Relaxed surfaces of Ni3Bi2S2 (C2/m)

Miller indices refer to the conventional cell with roughly a = 11.1 Å, b = 8.1 Å, c = 11.5 Å, beta = 90.0°. A slab's termination, or an adsorbate's site, needn't be the most stable one. Unless it was free, the lattice is the bulk crystal's, which may come from another functional.

A (001) slab (8 Bi, 12 Ni and 8 S atoms), relaxed in r2SCAN:
28
Lattice="6.8663 0 0 -2.1242 6.5295 0 0 0 23.5299" pbc="T T F"
S 2.299 0.916 7.194
S 4.582 4.06 7.194
Bi 1.184 4.127 7.453
Bi 5.699 0.848 7.65
Ni -1.088 5.777 7.724
Ni 1.218 1.784 8.876
Ni -1.074 3.352 8.873
Ni 3.423 4.819 8.876
Ni 1.222 6.514 8.873
Bi 3.455 2.477 10.245
Bi -1.095 5.782 10.325
S 0.092 2.598 10.54
S 2.3 5.638 10.54
Ni 5.707 0.842 10.561
S 2.202 0.723 12.99
Ni 3.454 2.479 12.969
S 4.736 4.212 12.99
Bi 1.265 4.068 13.205
Bi 5.705 0.843 13.285
Ni 1.076 1.537 14.654
Ni -1.053 3.336 14.657
Ni 3.613 5.031 14.654
Ni 1.244 6.499 14.657
Ni 1.258 4.073 15.806
Bi 3.461 2.473 15.88
Bi -1.014 5.723 16.077
S -0.005 2.404 16.336
S 2.454 5.791 16.336
